Relaxed structures from a DFT study of the etch step (*N)2SiF2 + H2S(g) → (*N)SiF2(SH) + *NH (H2S breaking the Si-N back bond; once the site has reacted with 1 HF; the site also has a dative bond to *NH2) on β-Si3N4(0001) with 6.0 NH2 and 6.0 NH per nm²

They can include metastable forms, forms that only their symmetry keeps from distorting, and reference structures, such as a clean host or a free molecule. Many lattices were held, and may come from another functional. Learned potentials proposed many of the starting structures, and made any amorphous part.

A slab (2 F, 46 H, 68 N, 1 S and 45 Si atoms), relaxed in r2SCAN+rVV10 with the first 60 atoms held:
162
Lattice="13.1581 0 0 -6.5791 11.3953 0 0 0 25" pbc="T T F"
H 10.907 0.976 6
H 6.859 1.361 6
H 1.971 1.461 6
H 4.328 4.775 6
H 0.28 5.159 6
H 8.55 5.26 6
H -2.251 8.573 6
H 6.859 8.958 6
H 1.971 9.058 6
H 4.546 1.866 6.36
H -0.657 2.727 6.36
H 9.269 3.005 6.359
H -2.033 5.664 6.36
H 5.922 6.525 6.36
H 2.689 6.803 6.359
H 4.546 9.463 6.36
H -0.657 10.323 6.36
H -3.89 10.602 6.359
N 8.772 0 7.197
Si 10.487 0.212 7.197
Si 7.731 1.379 7.197
Si 1.52 2.207 7.197
N -0.203 2.392 7.197
N 4.609 2.426 7.197
N 8.752 2.779 7.197
N 2.193 3.798 7.197
Si 3.908 4.011 7.197
Si 1.152 5.177 7.197
Si 8.099 6.006 7.197
N -1.97 6.225 7.197
N 6.376 6.191 7.197
N 2.173 6.577 7.197
N -4.386 7.597 7.197
Si -2.672 7.809 7.197
Si 7.731 8.975 7.197
Si 1.52 9.804 7.197
N -0.203 9.989 7.197
N 4.609 10.023 7.197
N -4.406 10.375 7.197
N 4.386 0 8.649
N 10.985 1.02 8.649
N 1.97 1.372 8.649
N 6.783 1.406 8.649
Si 5.059 1.591 8.649
Si -1.152 2.42 8.649
Si 9.251 3.586 8.649
N -2.193 3.799 8.649
N 4.406 4.818 8.649
N 0.203 5.205 8.649
N 8.549 5.171 8.649
Si -1.52 5.389 8.649
Si 5.427 6.218 8.649
Si 2.672 7.384 8.649
N 4.386 7.597 8.649
N -2.173 8.617 8.649
N 1.97 8.969 8.649
N 6.782 9.003 8.649
Si 5.059 9.188 8.649
Si -1.152 10.017 8.649
Si -3.908 11.183 8.649
N 8.771 0.004 10.122
Si 10.491 0.198 10.099
Si 7.737 1.394 10.101
Si 1.508 2.214 10.094
N -0.218 2.4 10.093
N 4.634 2.417 10.095
N 8.76 2.796 10.096
Si 3.928 3.997 10.12
Si 1.167 5.188 10.093
Si 8.084 6.006 10.099
N -1.948 6.212 10.1
N 6.356 6.182 10.093
N 2.178 6.596 10.099
N -4.384 7.593 10.128
Si -2.663 7.796 10.104
Si 7.741 8.984 10.102
Si 1.508 9.811 10.097
N -0.214 9.985 10.091
N 4.62 10.009 10.096
N -4.39 10.375 10.092
N 2.203 3.804 10.169
N 2.015 1.348 11.461
Si 5.072 1.568 11.549
Si -1.169 2.405 11.546
N 8.552 5.185 11.549
N 10.975 1.004 11.552
N 6.794 1.424 11.554
Si 9.246 3.606 11.556
N 4.409 4.795 11.593
N 0.227 5.186 11.551
Si -1.5 5.383 11.562
Si 5.417 6.211 11.559
Si 2.661 7.42 11.555
N -2.153 8.592 11.556
N 1.959 8.99 11.552
N 6.807 9.025 11.56
Si 5.087 9.187 11.559
Si -1.147 9.992 11.557
Si -3.893 11.179 11.551
N -2.174 11.373 11.65
N -2.192 3.8 11.659
N 4.381 7.599 11.654
H 2.267 1.977 12.222
N 4.512 2.415 12.918
N -0.193 2.451 12.946
N 8.743 2.733 12.937
N 6.468 6.278 12.894
N 2.123 6.568 12.949
N -0.148 9.996 12.942
N 4.58 10.06 12.937
Si 10.468 0.222 13.017
Si 7.714 1.367 13.018
H 0.488 1.707 13.043
Si 1.185 5.143 12.973
Si 8.148 6.041 13.001
N -1.977 6.253 12.956
Si -2.646 7.835 13.033
Si 7.741 8.984 13.031
Si 1.545 9.809 13.023
N -4.422 10.375 12.964
Si 3.995 4.03 13.108
N 8.763 0.009 13.167
N -4.351 7.624 13.178
N 2.298 3.946 13.513
H 9.487 2.715 13.632
H -2.436 5.64 13.633
H 2.895 6.506 13.616
H 6.108 6.918 13.602
H 4.191 9.428 13.638
H -0.504 10.661 13.628
H 4.189 1.798 13.656
H -3.701 10.372 13.686
H -0.776 2.468 13.773
N 6.714 1.301 14.423
H -0.639 4.515 14.397
N 4.665 4.903 14.421
H 5.655 5.094 14.414
N 8.691 5.196 14.411
N -2.213 8.731 14.44
N 6.739 8.879 14.434
N 2.132 9.006 14.432
N 10.872 1.077 14.469
H 8.353 4.251 14.54
N 0.271 4.949 14.509
H 6.07 2.058 14.605
H 1.849 8.058 14.625
H -1.234 8.914 14.61
H 6.099 9.643 14.599
H 11.808 1.055 14.855
H 0.133 5.801 15.046
H 10.209 0.916 15.217
Si 1.808 3.752 15.176
H 7.176 1.005 15.273
H 4.319 4.707 15.348
H 8.615 5.729 15.268
H -2.689 8.443 15.285
H 7.241 8.645 15.281
H 2.164 9.566 15.274
F 3.055 2.755 15.618
F 2.251 4.999 16.115
S 0.331 2.551 16.203
H 1.201 1.653 16.687

A slab (2 F, 46 H, 68 N, 1 S and 45 Si atoms), relaxed in r2SCAN+rVV10 with the first 60 atoms held:
162
Lattice="13.1581 0 0 -6.5791 11.3953 0 0 0 25" pbc="T T F"
H 10.907 0.976 6
H 6.859 1.361 6
H 1.971 1.461 6
H 4.328 4.775 6
H 0.28 5.159 6
H 8.55 5.26 6
H -2.251 8.573 6
H 6.859 8.958 6
H 1.971 9.058 6
H 4.546 1.866 6.36
H -0.657 2.727 6.36
H 9.269 3.005 6.359
H -2.033 5.664 6.36
H 5.922 6.525 6.36
H 2.689 6.803 6.359
H 4.546 9.463 6.36
H -0.657 10.323 6.36
H -3.89 10.602 6.359
N 8.772 0 7.197
Si 10.487 0.212 7.197
Si 7.731 1.379 7.197
Si 1.52 2.207 7.197
N -0.203 2.392 7.197
N 4.609 2.426 7.197
N 8.752 2.779 7.197
N 2.193 3.798 7.197
Si 3.908 4.011 7.197
Si 1.152 5.177 7.197
Si 8.099 6.006 7.197
N -1.97 6.225 7.197
N 6.376 6.191 7.197
N 2.173 6.577 7.197
N -4.386 7.597 7.197
Si -2.672 7.809 7.197
Si 7.731 8.975 7.197
Si 1.52 9.804 7.197
N -0.203 9.989 7.197
N 4.609 10.023 7.197
N -4.406 10.375 7.197
N 4.386 0 8.649
N 10.985 1.02 8.649
N 1.97 1.372 8.649
N 6.783 1.406 8.649
Si 5.059 1.591 8.649
Si -1.152 2.42 8.649
Si 9.251 3.586 8.649
N -2.193 3.799 8.649
N 4.406 4.818 8.649
N 0.203 5.205 8.649
N 8.549 5.171 8.649
Si -1.52 5.389 8.649
Si 5.427 6.218 8.649
Si 2.672 7.384 8.649
N 4.386 7.597 8.649
N -2.173 8.617 8.649
N 1.97 8.969 8.649
N 6.782 9.003 8.649
Si 5.059 9.188 8.649
Si -1.152 10.017 8.649
Si -3.908 11.183 8.649
N 8.77 0.003 10.128
Si 10.49 0.2 10.098
Si 7.738 1.395 10.101
Si 1.499 2.213 10.094
N -0.224 2.403 10.089
N 4.631 2.423 10.088
N 8.76 2.796 10.096
Si 3.917 3.999 10.117
Si 1.158 5.191 10.122
Si 8.084 6.003 10.1
N -1.937 6.215 10.1
N 6.357 6.18 10.092
N 2.18 6.593 10.095
N 8.775 7.589 10.132
Si -2.66 7.795 10.103
Si 7.743 8.983 10.101
Si 1.508 9.808 10.098
N -0.214 9.984 10.091
N 4.619 10.014 10.091
N -4.38 10.367 10.09
N 2.195 3.803 10.184
N 2.001 1.33 11.449
N 10.983 1.002 11.55
Si 5.07 1.573 11.536
Si -1.17 2.409 11.547
Si 2.68 7.414 11.543
Si -3.891 11.175 11.549
N 6.792 1.426 11.554
Si 9.249 3.608 11.557
N -2.189 3.804 11.645
N 4.402 4.804 11.591
N 0.242 5.212 11.609
N 8.536 5.181 11.554
Si -1.494 5.383 11.564
Si 5.417 6.222 11.551
N 4.395 7.612 11.632
N -2.161 8.6 11.555
N 1.957 8.978 11.553
N 6.807 9.04 11.559
Si 5.088 9.2 11.553
Si -1.147 9.995 11.556
N -2.173 11.377 11.65
H 2.169 1.944 12.24
N -0.188 2.439 12.921
N 4.487 2.432 12.888
N 8.753 2.729 12.938
N -2.066 6.247 12.923
N 6.449 6.283 12.899
N 2.229 6.519 12.922
N -0.146 10.003 12.939
N 4.568 10.063 12.934
Si 10.473 0.235 13.02
Si 7.719 1.368 13.016
Si 8.131 6.046 13.001
Si -2.68 7.843 13.022
Si 7.727 9.003 13.034
Si 1.547 9.807 13.019
N -4.421 10.384 12.971
Si 3.993 4.047 13.098
Si 1.15 5.207 13.101
N 8.767 0.005 13.181
H 0.359 1.631 13.175
N -4.381 7.636 13.184
H 4.219 1.797 13.63
H 9.512 2.674 13.618
N 2.288 3.948 13.638
H -2.54 5.616 13.576
H 2.986 6.519 13.604
H 6.102 6.947 13.592
H 4.176 9.427 13.628
H -0.499 10.675 13.621
H -0.518 2.968 13.714
H -3.699 10.375 13.691
H -0.734 5.871 14.284
N 6.703 1.311 14.413
N 4.691 4.863 14.435
H 5.677 5.081 14.398
N 8.665 5.2 14.408
N 0.077 5.28 14.437
N -2.213 8.721 14.43
N 6.717 8.903 14.434
N 2.113 8.972 14.422
N 10.869 1.116 14.454
H 8.381 4.235 14.518
H 6.078 2.087 14.583
H 1.78 8.029 14.57
H -1.229 8.905 14.568
H 6.076 9.669 14.588
H 11.827 1.321 14.696
Si 2.059 3.219 15.143
H 10.355 0.809 15.269
H 7.175 1.041 15.266
F 3.13 2.046 15.349
H 8.603 5.714 15.277
H -2.654 8.407 15.284
H 7.227 8.688 15.282
H 2.07 9.511 15.277
H 4.379 4.666 15.375
H 0.478 5.449 15.351
F 0.705 2.449 15.469
S 2.344 4.549 16.8
H 1.933 3.641 17.7

A slab (2 F, 46 H, 68 N, 1 S and 45 Si atoms), relaxed in r2SCAN+rVV10 with the first 60 atoms held:
162
Lattice="13.1581 0 0 -6.5791 11.3953 0 0 0 25" pbc="T T F"
H 10.907 0.976 6
H 6.859 1.361 6
H 1.971 1.461 6
H 4.328 4.775 6
H 0.28 5.159 6
H 8.55 5.26 6
H -2.251 8.573 6
H 6.859 8.958 6
H 1.971 9.058 6
H 4.546 1.866 6.36
H -0.657 2.727 6.36
H 9.269 3.005 6.359
H -2.033 5.664 6.36
H 5.922 6.525 6.36
H 2.689 6.803 6.359
H 4.546 9.463 6.36
H -0.657 10.323 6.36
H -3.89 10.602 6.359
N 8.772 0 7.197
Si 10.487 0.212 7.197
Si 7.731 1.379 7.197
Si 1.52 2.207 7.197
N -0.203 2.392 7.197
N 4.609 2.426 7.197
N 8.752 2.779 7.197
N 2.193 3.798 7.197
Si 3.908 4.011 7.197
Si 1.152 5.177 7.197
Si 8.099 6.006 7.197
N -1.97 6.225 7.197
N 6.376 6.191 7.197
N 2.173 6.577 7.197
N -4.386 7.597 7.197
Si -2.672 7.809 7.197
Si 7.731 8.975 7.197
Si 1.52 9.804 7.197
N -0.203 9.989 7.197
N 4.609 10.023 7.197
N -4.406 10.375 7.197
N 4.386 0 8.649
N 10.985 1.02 8.649
N 1.97 1.372 8.649
N 6.783 1.406 8.649
Si 5.059 1.591 8.649
Si -1.152 2.42 8.649
Si 9.251 3.586 8.649
N -2.193 3.799 8.649
N 4.406 4.818 8.649
N 0.203 5.205 8.649
N 8.549 5.171 8.649
Si -1.52 5.389 8.649
Si 5.427 6.218 8.649
Si 2.672 7.384 8.649
N 4.386 7.597 8.649
N -2.173 8.617 8.649
N 1.97 8.969 8.649
N 6.782 9.003 8.649
Si 5.059 9.188 8.649
Si -1.152 10.017 8.649
Si -3.908 11.183 8.649
N 8.772 0.005 10.123
Si 10.493 0.202 10.099
Si 7.74 1.395 10.099
Si 1.497 2.211 10.096
N -0.225 2.4 10.092
N 4.632 2.423 10.086
N 8.76 2.798 10.096
Si 3.915 3.999 10.115
Si 1.157 5.189 10.121
Si 8.082 6.001 10.102
N -1.938 6.214 10.099
N 6.355 6.18 10.097
N 2.18 6.592 10.094
N 8.774 7.588 10.132
Si -2.662 7.794 10.102
Si 7.743 8.982 10.101
Si 1.509 9.813 10.095
N -0.215 9.982 10.091
N 4.62 10.014 10.092
N -4.384 10.369 10.09
N 2.193 3.8 10.181
N 2.006 1.332 11.454
Si 5.076 1.569 11.529
Si 2.681 7.422 11.532
N 1.964 8.987 11.546
N 10.986 1.002 11.551
N 6.796 1.418 11.551
Si -1.168 2.41 11.558
Si 9.248 3.607 11.558
N -2.19 3.805 11.646
N 4.389 4.809 11.587
N 0.241 5.212 11.607
N 8.527 5.178 11.559
Si -1.494 5.383 11.564
Si 5.412 6.216 11.557
N 4.396 7.613 11.636
N -2.168 8.598 11.556
N 6.807 9.035 11.56
Si 5.088 9.201 11.554
Si -1.148 9.991 11.556
Si -3.891 11.174 11.55
N -2.172 11.375 11.649
H 2.22 1.952 12.229
N -0.211 2.433 12.944
N 4.507 2.435 12.876
N 8.752 2.727 12.937
N -2.07 6.247 12.922
N 6.426 6.251 12.924
N 2.208 6.544 12.91
N -0.147 9.994 12.939
N 4.571 10.063 12.935
Si 10.477 0.238 13.023
Si 7.722 1.363 13.015
Si 8.116 6.033 13.012
Si -2.692 7.838 13.019
Si 7.723 8.998 13.035
Si 1.547 9.807 13.013
N -4.417 10.375 12.971
Si 3.979 4.032 13.087
Si 1.149 5.219 13.098
N 8.771 0 13.175
H 0.455 1.712 13.161
N -4.394 7.625 13.185
H 4.254 1.813 13.639
H 9.513 2.663 13.616
N 2.289 3.962 13.623
H -2.533 5.614 13.578
H 6.087 6.916 13.62
H 4.193 9.427 13.635
H -0.494 10.673 13.619
H -0.428 3.052 13.709
H 2.886 6.666 13.653
H -3.683 10.349 13.678
H -0.716 5.934 14.282
N 6.715 1.294 14.412
N 8.665 5.192 14.415
N 0.083 5.328 14.435
N -2.229 8.72 14.429
N 6.713 8.905 14.437
N 2.098 8.969 14.43
N 10.86 1.123 14.453
H 8.405 4.221 14.525
H 5.698 4.762 14.517
H 6.066 2.045 14.602
N 4.697 4.598 14.552
H 1.662 8.077 14.623
H -1.246 8.918 14.557
H 6.088 9.685 14.596
H 11.804 1.412 14.657
H 4.264 5.361 15.057
Si 2.134 3.362 15.211
H 10.376 0.813 15.285
H 7.18 1.004 15.263
H 8.61 5.701 15.286
H -2.655 8.389 15.285
H 7.223 8.679 15.282
H 2.09 9.548 15.261
H 0.477 5.461 15.355
F 0.718 2.695 15.527
S 3.472 1.858 15.904
H 2.495 0.938 15.978
F 2.218 4.568 16.265

A slab (2 F, 46 H, 68 N, 1 S and 45 Si atoms), relaxed in r2SCAN+rVV10 with the first 60 atoms held:
162
Lattice="13.1581 0 0 -6.5791 11.3953 0 0 0 25" pbc="T T F"
H 10.907 0.976 6
H 6.859 1.361 6
H 1.971 1.461 6
H 4.328 4.775 6
H 0.28 5.159 6
H 8.55 5.26 6
H -2.251 8.573 6
H 6.859 8.958 6
H 1.971 9.058 6
H 4.546 1.866 6.36
H -0.657 2.727 6.36
H 9.269 3.005 6.359
H -2.033 5.664 6.36
H 5.922 6.525 6.36
H 2.689 6.803 6.359
H 4.546 9.463 6.36
H -0.657 10.323 6.36
H -3.89 10.602 6.359
N 8.772 0 7.197
Si 10.487 0.212 7.197
Si 7.731 1.379 7.197
Si 1.52 2.207 7.197
N -0.203 2.392 7.197
N 4.609 2.426 7.197
N 8.752 2.779 7.197
N 2.193 3.798 7.197
Si 3.908 4.011 7.197
Si 1.152 5.177 7.197
Si 8.099 6.006 7.197
N -1.97 6.225 7.197
N 6.376 6.191 7.197
N 2.173 6.577 7.197
N -4.386 7.597 7.197
Si -2.672 7.809 7.197
Si 7.731 8.975 7.197
Si 1.52 9.804 7.197
N -0.203 9.989 7.197
N 4.609 10.023 7.197
N -4.406 10.375 7.197
N 4.386 0 8.649
N 10.985 1.02 8.649
N 1.97 1.372 8.649
N 6.783 1.406 8.649
Si 5.059 1.591 8.649
Si -1.152 2.42 8.649
Si 9.251 3.586 8.649
N -2.193 3.799 8.649
N 4.406 4.818 8.649
N 0.203 5.205 8.649
N 8.549 5.171 8.649
Si -1.52 5.389 8.649
Si 5.427 6.218 8.649
Si 2.672 7.384 8.649
N 4.386 7.597 8.649
N -2.173 8.617 8.649
N 1.97 8.969 8.649
N 6.782 9.003 8.649
Si 5.059 9.188 8.649
Si -1.152 10.017 8.649
Si -3.908 11.183 8.649
N 8.77 0.004 10.123
Si 10.49 0.197 10.099
Si 7.737 1.394 10.102
Si 1.509 2.214 10.093
N -0.217 2.399 10.089
N 4.636 2.417 10.096
N 8.76 2.796 10.096
Si 3.928 3.997 10.12
Si 1.167 5.188 10.093
Si 8.083 6.006 10.1
N -1.948 6.213 10.099
N 6.355 6.18 10.095
N 2.177 6.597 10.1
N -4.384 7.593 10.128
Si -2.662 7.798 10.104
Si 7.741 8.983 10.102
Si 1.508 9.811 10.098
N -0.214 9.986 10.091
N 4.619 10.008 10.096
N -4.389 10.374 10.092
N 2.202 3.804 10.169
N 2.019 1.347 11.459
Si -1.17 2.407 11.538
N 0.227 5.189 11.549
N 8.551 5.185 11.55
N 10.976 1.004 11.55
N 6.797 1.425 11.558
Si 5.075 1.571 11.553
Si 9.247 3.608 11.555
N 4.403 4.794 11.593
Si -1.5 5.385 11.56
Si 5.414 6.208 11.562
Si 2.659 7.42 11.557
N -2.153 8.594 11.556
N 1.961 8.992 11.554
N 6.806 9.022 11.56
Si 5.086 9.185 11.559
Si -1.144 9.994 11.559
Si -3.891 11.178 11.551
N -2.192 3.802 11.654
N 4.38 7.598 11.657
N -2.172 11.375 11.653
H 2.269 1.975 12.22
N 4.515 2.422 12.922
N -0.188 2.453 12.926
N 8.748 2.735 12.938
N 6.466 6.27 12.897
N -0.142 10.001 12.942
N 4.581 10.059 12.937
Si 10.478 0.225 13.018
Si 7.719 1.37 13.022
H 0.486 1.703 13.026
Si 1.177 5.145 12.977
Si 8.147 6.04 13.002
N -1.979 6.254 12.953
N 2.12 6.567 12.95
Si -2.647 7.835 13.032
Si 7.74 8.983 13.029
Si 1.551 9.813 13.026
N -4.423 10.374 12.962
Si 3.986 4.033 13.11
N 8.773 0.013 13.178
N -4.352 7.623 13.177
N 2.291 3.945 13.521
H 9.49 2.725 13.636
H -2.432 5.641 13.632
H 2.894 6.506 13.615
H 6.108 6.912 13.605
H 4.185 9.428 13.635
H -0.501 10.664 13.629
H 4.194 1.806 13.662
H -3.712 10.382 13.692
H -0.754 2.5 13.761
N 6.719 1.303 14.426
H -0.643 4.5 14.412
N 4.64 4.906 14.423
N 8.692 5.198 14.414
N -2.211 8.73 14.439
N 6.738 8.874 14.433
N 2.138 9.008 14.434
N 10.913 1.079 14.47
N 0.256 4.961 14.501
H 5.626 5.103 14.474
H 6.072 2.058 14.609
H 8.348 4.257 14.552
H 1.855 8.059 14.628
H -1.233 8.915 14.607
H 6.091 9.635 14.59
H 11.859 1.014 14.825
H 0.09 5.829 15.004
Si 1.749 3.637 15.147
H 10.269 0.895 15.23
H 7.176 0.999 15.275
H 4.191 4.87 15.326
H 8.627 5.738 15.267
H -2.689 8.452 15.285
H 7.247 8.661 15.282
H 2.171 9.566 15.275
F 0.577 2.584 15.503
F 2.969 2.618 15.582
S 2.043 5.054 16.759
H 3.027 4.388 17.38
